Relaxed surfaces of RbIn2Te4 (P-1)

Miller indices refer to the conventional cell with roughly a = 8.0 Å, b = 7.2 Å, c = 10.2 Å, alpha = 76.0°, beta = 88.3°, gamma = 105.0°. A slab's termination, or an adsorbate's site, needn't be the most stable one. Unless it was free, the lattice is the bulk crystal's, which may come from another functional.

A (101) slab (8 In, 4 Rb and 16 Te atoms), relaxed in r2SCAN+rVV10 with the first 10 atoms held:
28
Lattice="7.2245 0 0 2.6856 11.7546 0 0 0 27.1173" pbc="T T F"
Te 7.721 11.699 11.067
Te 5.185 4.756 11.61
Te 1.459 2.8 11.966
Te 8.809 7.786 12.395
Rb 3.933 10.722 12.623
Rb 4.167 1.993 14.494
Te 6.515 4.929 14.722
Te 6.641 9.915 15.151
Te 2.915 7.959 15.507
Te 0.379 1.016 16.051
Te 1.391 0.757 8.088
Rb 8.907 9.561 8.335
Te 1.553 5.78 8.596
Te 5.04 3.705 8.994
Te 5.197 8.648 9.699
In 3.154 1.742 10.002
In 6.915 1.768 10.037
In 3.333 6.724 10.522
In 7.027 6.71 10.54
In 4.767 5.991 16.595
In 8.297 6.005 16.578
In 8.409 10.947 17.08
In 4.946 10.973 17.115
Te 2.903 4.066 17.418
Te 3.06 9.01 18.124
Te 6.547 6.935 18.521
Rb 6.418 3.153 18.783
Te 4.024 0.203 19.03

A (001) slab (8 In, 4 Rb and 16 Te atoms), relaxed in r2SCAN+rVV10 with the first 14 atoms held:
28
Lattice="7.2245 0 0 -2.1163 7.7965 0 0 0 34.1095" pbc="T T F"
Te 2.499 2.799 12.406
Te 3.829 5.505 13.953
In -1.618 7.647 14.051
In 2.095 7.669 14.062
Te 5.998 2.035 14.242
Te 0.233 7.524 16.15
Rb 1.482 3.717 16.293
Rb 5.786 0.503 17.816
Te 4.918 4.493 17.96
Te 1.269 2.185 19.868
In 3.056 4.348 20.048
In -0.455 4.369 20.058
Te 1.322 6.511 20.156
Te 4.769 1.421 21.703
Te 2.504 2.945 8.092
Rb 1.354 6.837 8.272
Te 6.086 0.701 10.147
In 0.62 2.88 10.149
In 4.365 2.891 10.176
Te -1.108 5.053 10.295
Te 2.357 0.016 11.858
Te 4.91 4.203 22.252
Te -0.965 6.964 23.815
In 2.903 1.329 23.933
In 6.648 1.339 23.961
Te 1.182 3.519 23.963
Rb 3.797 5.18 25.838
Te 4.763 1.275 26.017

A (100) slab (8 In, 4 Rb and 16 Te atoms), relaxed in r2SCAN+rVV10 with the first 14 atoms held:
28
Lattice="7.2245 0 0 -2.4226 9.9659 0 0 0 31.4573" pbc="T T F"
Te -0.963 6.678 12.192
Te 2.762 8.387 13.208
Rb 1.745 4.409 13.568
In 3.319 0.603 13.662
In 7.032 0.59 13.682
Te 5.181 2.65 14.101
Te 4.093 6.474 15.668
Te 1.585 0.191 15.789
Te 0.496 4.014 17.357
In -1.355 6.074 17.775
In 2.359 6.061 17.795
Rb 3.933 2.255 17.889
Te 0.493 8.244 18.25
Te 4.218 9.953 19.265
Te -0.957 7.204 7.887
Te 2.636 4.912 9.958
In 0.762 6.994 10.022
In 4.52 6.983 10.004
Rb 5.981 3.318 10.373
Te 2.657 9.173 10.503
Te 1.533 1.062 11.554
Te 4.145 5.603 19.903
Te 0.598 7.457 20.954
Rb -0.304 3.347 21.085
In 2.493 9.636 21.435
Te 3.041 1.752 21.499
In -1.265 9.648 21.454
Te 4.212 9.426 23.57

A (012) slab (12 In, 6 Rb and 24 Te atoms), relaxed in r2SCAN+rVV10 with the first 16 atoms held:
42
Lattice="8.0786 0 0 -3.5707 14.9543 0 0 0 29.636" pbc="T T F"
In 6.852 4.76 12.55
In -2.791 13.906 12.486
Te -0.879 7.516 12.909
Te 4.31 3.857 13.199
Rb 3.199 7.455 13.153
Te 0.392 3.157 14.197
Te 2.014 14.332 14.315
In 5.911 2.211 14.774
In 4.336 11.215 14.862
Te 4.662 14.048 15.321
Te 1.776 10.269 15.439
Te -2.141 9.569 16.437
Rb -1.031 5.971 16.483
Te 3.048 5.909 16.727
In 3.395 8.666 17.086
In 1.389 14.474 17.15
In 0.509 10.249 8.342
Te -1.944 8.983 8.358
Te 0.975 12.832 8.386
Rb 4.891 12.632 8.599
Te 2.165 8.408 9.637
Te -0.615 4.618 9.729
In -0.416 7.491 10.144
Te 2.071 4.433 10.406
Te 7.243 0.545 10.844
In 1.377 2.048 11.584
Rb 0.963 11.497 11.896
Te 3.266 0.081 12.024
Te 4.966 11.129 12.145
Te 5.282 2.297 17.491
Te -1.097 13.345 17.612
Rb 1.205 1.929 17.74
In 0.792 11.378 18.052
Te 3.004 12.881 18.793
Te 0.097 8.993 19.23
In 2.585 5.935 19.492
Te 2.784 8.808 19.907
Te 0.004 5.018 19.999
Rb 5.356 0.794 21.037
Te 1.194 0.594 21.25
In 1.659 3.177 21.294
Te 4.112 4.443 21.278

A (01-2) slab (12 In, 6 Rb and 24 Te atoms), relaxed in r2SCAN+rVV10 with the first 14 atoms held:
42
Lattice="8.0786 0 0 -3.0622 19.3543 0 0 0 24.9955" pbc="T T F"
In 2.344 14.125 11.504
In -0.895 6.963 11.758
Te -0.198 15.022 12.161
Te 3.861 0.255 12.326
Rb 7.94 0.507 12.309
Te 4.624 7.805 12.479
Te 2.97 11.474 12.519
Te 5.617 12.519 12.476
Te 3.963 16.188 12.517
Rb 3.71 4.132 12.687
Te -0.291 4.384 12.669
Te 0.707 8.971 12.834
In 1.403 17.03 13.238
In 6.243 9.868 13.491
In 0.914 0.717 8.598
Te 1.692 9.067 8.749
Te 2.745 13.817 8.766
Rb -1.41 13.852 8.829
Te 6.483 1.842 8.854
Te 4.847 5.447 8.859
Te -0.636 6.507 8.929
Te -1.707 17.498 8.869
Te 5.841 10.224 9.08
Rb 2.099 17.699 9.216
Te 2.532 2.844 9.293
In 4.13 8.042 9.485
In 3.27 11.192 9.563
In 0.024 3.88 9.921
In 3.546 0.759 15.075
In 5.317 12.801 15.433
In 4.457 15.952 15.51
Te 1.039 1.795 15.703
Rb 6.488 6.294 15.779
Te 2.746 13.77 15.915
Te 5.166 2.797 16.142
Te 2.215 6.495 16.126
Te 1.145 17.486 16.067
Te 3.74 18.546 16.137
Rb 1.919 10.141 16.167
Te 5.842 10.176 16.23
Te -1.183 14.926 16.247
In 2.657 3.922 16.398

A (-112) slab (12 In, 6 Rb and 24 Te atoms), relaxed in r2SCAN+rVV10 with the first 14 atoms held:
42
Lattice="9.3209 0 0 3.9066 14.6505 0 0 0 27.4413" pbc="T T F"
Rb 1.087 1.389 12.02
In 7.563 9.762 12.659
In 4.86 3.857 12.804
Te 10.351 9.654 13.001
Te 7.626 3.692 13.087
Te 6.421 12.261 13.208
Te 3.711 6.425 13.46
Te 10.618 5.007 13.981
Te 11.815 13.822 14.233
Te 3.979 1.778 14.44
Te 6.704 7.74 14.355
In 9.469 7.575 14.638
In 6.766 1.67 14.782
Rb 3.921 10.043 15.422
Rb 6.515 5.251 8.56
Te 6.466 14.142 8.857
In 13.029 14.438 8.903
Te 9.141 10.918 9.061
Te 7.519 1.835 9.21
Te 3.774 8.098 9.297
Te 6.853 9.503 9.832
In 10.562 8.841 10.163
Te 12.26 12.11 10.19
Te 3.815 3.376 10.27
Te 9.34 6.349 10.472
In 5.672 12.04 10.507
In 2.758 5.903 10.671
Rb 9.372 14.153 11.3
Rb 8.864 11.93 16.141
In 2.25 5.529 16.771
In 12.564 14.043 16.934
Te 4.99 5.083 16.969
Te 10.515 8.056 17.172
In 3.768 2.591 17.278
Te 5.976 13.972 17.251
Te 7.477 1.929 17.609
Te 1.235 3.334 18.144
Te 6.811 9.597 18.231
Te 5.188 0.514 18.38
In 5.207 11.645 18.539
Te 11.77 11.941 18.584
Rb 7.814 6.181 18.881

A (014) slab (20 In, 10 Rb and 40 Te atoms), relaxed in r2SCAN+rVV10 with the first 26 atoms held:
70
Lattice="8.0786 0 0 0.2144 27.046 0 0 0 28.5343" pbc="T T F"
In 4.565 8.097 11.978
Te 5.832 13.758 12.149
Te 6.07 17.961 12.473
In 3.51 16.875 12.694
Te 4.799 22.499 12.745
Rb 0.798 22.358 12.954
Rb 6.539 26.321 13.037
Te 2.539 26.18 13.246
In 3.613 4.758 13.297
Te 1.054 3.672 13.518
Te 1.292 7.875 13.842
In 2.558 13.537 14.013
Te 5.215 2.675 14.218
Te 8.095 12.467 14.316
In 2.672 1.605 14.521
Te 3.939 7.266 14.692
Te 4.177 11.47 15.017
In 1.617 10.383 15.238
Te 2.906 16.007 15.288
Rb 6.984 15.866 15.498
Rb 4.647 19.83 15.58
Te 0.646 19.689 15.789
In 1.935 25.313 15.84
Te 7.454 24.226 16.061
Te 7.478 1.384 16.385
In 0.666 7.045 16.557
Te 6.013 11.996 8.152
Rb 1.938 12.268 8.319
Te 4.792 16.628 8.477
Te 5.176 20.883 8.719
Te 4.117 25.575 9.074
In 6.342 14.473 9.321
In 6.698 26.553 9.269
Te 0.807 15.658 9.409
Te 7.831 20.328 9.391
In 7.025 17.703 9.678
Te 8.125 24.26 9.915
Te 7.202 1.881 10.143
In 5.479 23.395 10.15
Rb 3.018 1.845 10.571
Rb 7.857 5.544 10.655
Te 4.038 5.664 10.68
In 5.473 11.22 10.795
Te 2.909 10.206 11.135
Te 3.166 14.388 11.321
In 4.466 20.105 11.384
Te 7.115 9.122 11.635
Te 1.96 19 11.776
Te 3.485 23.188 16.758
Te 6.195 6.019 16.899
In 0.979 22.083 17.15
Te 2.065 0.754 17.213
Te 2.322 4.935 17.399
In 7.837 3.921 17.739
Te 1.193 9.477 17.855
Rb 5.453 9.598 17.879
Rb 2.213 13.297 17.963
Te 6.107 13.261 18.392
In 8.045 18.793 18.384
Te 5.399 17.928 18.619
In 6.499 24.485 18.857
Te 5.693 21.86 19.143
Te 4.638 26.53 19.125
In 6.967 0.669 19.213
In 6.826 15.635 19.265
Te 1.328 16.613 19.461
Te 0.269 21.304 19.815
Te 0.653 25.56 20.057
Rb 3.292 2.874 20.215
Te 7.296 3.146 20.382

A (-212) slab (16 In, 8 Rb and 32 Te atoms), relaxed in r2SCAN+rVV10 with the first 24 atoms held:
56
Lattice="13.4956 0 0 -5.5966 13.4743 0 0 0 29.1237" pbc="T T F"
Te 3.954 6.922 12.309
Rb -1.81 5.879 12.429
Te 4.69 11.079 12.366
Te -4.436 12.461 12.536
In 3.043 13.282 12.947
In 2.546 1.35 13.121
Te 10.025 2.171 13.532
Rb 7.398 8.752 13.639
Te 0.899 3.552 13.702
Te 1.635 7.71 13.759
Te -1.372 9.245 14.062
In 3.1 10.104 14.44
In -2.944 11.458 14.683
Te 1.528 12.317 15.062
Te 4.118 0.378 15.365
Te 4.854 4.535 15.422
Rb 6.253 12.81 15.485
Te 9.223 5.916 15.592
In 3.207 6.738 16.003
In -2.887 8.28 16.177
Te 4.592 9.101 16.588
Rb 7.562 2.208 16.695
Te 1.799 1.166 16.815
Te 8.962 10.483 16.758
Te 4.617 8.646 8.323
Te 3.95 13.472 8.96
Te 10.144 4.236 9.308
Te 0.93 5.395 9.549
In 3.543 10.798 9.623
In 2.485 7.65 9.789
Rb -1.931 11.837 9.883
In 8.704 6.476 10.152
Te 7.322 0.649 10.487
Te 1.038 9.966 10.462
Te 9.438 8.953 10.596
Rb 12.609 1.798 10.822
Te 4.075 2.2 10.974
In 8.557 3.141 11.316
In 2.541 4.474 11.621
Te 6.873 5.281 11.848
Te -1.12 2.807 17.276
In 3.212 3.614 17.502
In 10.691 4.947 17.807
Te 1.678 5.888 18.149
Rb 6.639 6.29 18.302
Te 4.214 12.609 18.527
Te -1.57 7.438 18.637
Te -0.882 11.596 18.662
In 10.544 1.611 18.972
Rb 2.087 9.725 19.241
In 3.267 0.438 19.335
In -3.388 10.764 19.501
Te 4.823 2.692 19.574
Te 9.104 3.852 19.816
Te 9.701 8.09 20.163
Te -4.461 12.916 20.801

A (3-11) slab (24 In, 12 Rb and 48 Te atoms), relaxed in r2SCAN+rVV10 with the first 22 atoms held:
84
Lattice="13.8703 0 0 -0.5228 15.3658 0 0 0 33.657" pbc="T T F"
Rb 12.755 10.701 14.767
Te 2.539 9.356 14.932
In 5.307 9.655 15.242
Te 1.124 13.846 15.277
In 5.582 0.535 15.807
Te 9.242 11.71 15.772
Te 8.35 0.834 16.117
Rb 11.481 14.855 16.283
Te 11.854 3.244 16.53
In 7.739 7.476 16.531
Te 10.605 7.857 16.835
Te 4.786 13.21 16.822
Te 4.06 2.457 17.127
In 7.652 13.592 17.126
Rb 3.91 6.212 17.374
Te 7.564 4.867 17.54
In 10.332 5.167 17.85
Te 6.149 9.357 17.885
Te 0.397 7.222 18.38
In 10.084 11.412 18.415
Te 12.852 11.711 18.725
Rb 2.636 10.367 18.89
Te 8.47 9.986 7.87
Te 11.884 1.509 8.431
Te 9.498 5.69 8.628
Rb 11.08 12.749 8.7
Te 7.917 14.616 8.892
In 7.21 12.11 9.128
In 11.166 3.811 9.794
Te 13.432 5.588 10.423
In 8.721 9.347 10.565
In 11.994 0.883 11.121
Te 8.852 6.513 11.177
Te 1.719 12.096 11.294
Rb 3.189 8.449 11.438
Te 11.304 10.003 11.421
Te 6.314 10.662 11.378
Te 1.001 1.34 11.577
In 11.615 7.281 11.844
Te 10.481 2.885 12.362
Te 11.293 13.772 12.357
Rb 7.739 14.967 12.469
In 0.225 14.031 12.629
In 0.415 5.034 13.098
Te 4.786 0.935 13.164
Te 3.146 5.394 13.617
Rb 7.117 3.959 13.855
Te 6.833 7.719 13.917
In 2.701 11.969 13.888
Te 0.271 2.304 14.091
Te 5.58 12.289 14.158
Te 12.634 6.831 14.39
In 3.121 2.736 14.52
In 12.793 2.965 19.137
Te 2.757 14.236 19.267
Te 9.811 8.778 19.499
Te 1.773 3.398 19.566
Te 8.558 13.349 19.74
Rb 8.797 1.743 19.802
In 12.691 9.098 19.769
Te 12.768 0.307 20.04
Te 11.128 4.767 20.493
In 1.629 0.667 20.559
In 1.296 7.036 21.028
Rb 7.653 6.101 21.188
Te 5.433 2.816 21.295
Te 4.098 7.295 21.3
In 3.776 13.786 21.813
Te 1.043 4.361 22.08
Te 4.087 11.064 22.236
Rb 12.202 12.618 22.219
Te 9.077 10.406 22.279
Te -0.198 8.971 22.363
In 3.92 4.819 22.536
Te 6.539 14.554 22.48
In 6.67 11.72 23.092
Te 2.482 0.114 23.234
In 4.748 1.89 23.863
In 8.181 8.957 24.529
Te 7.474 6.452 24.765
Te 6.416 0.011 25.029
Rb 4.311 8.318 24.957
Te 4.03 4.192 25.226
Te 6.922 11.081 25.787
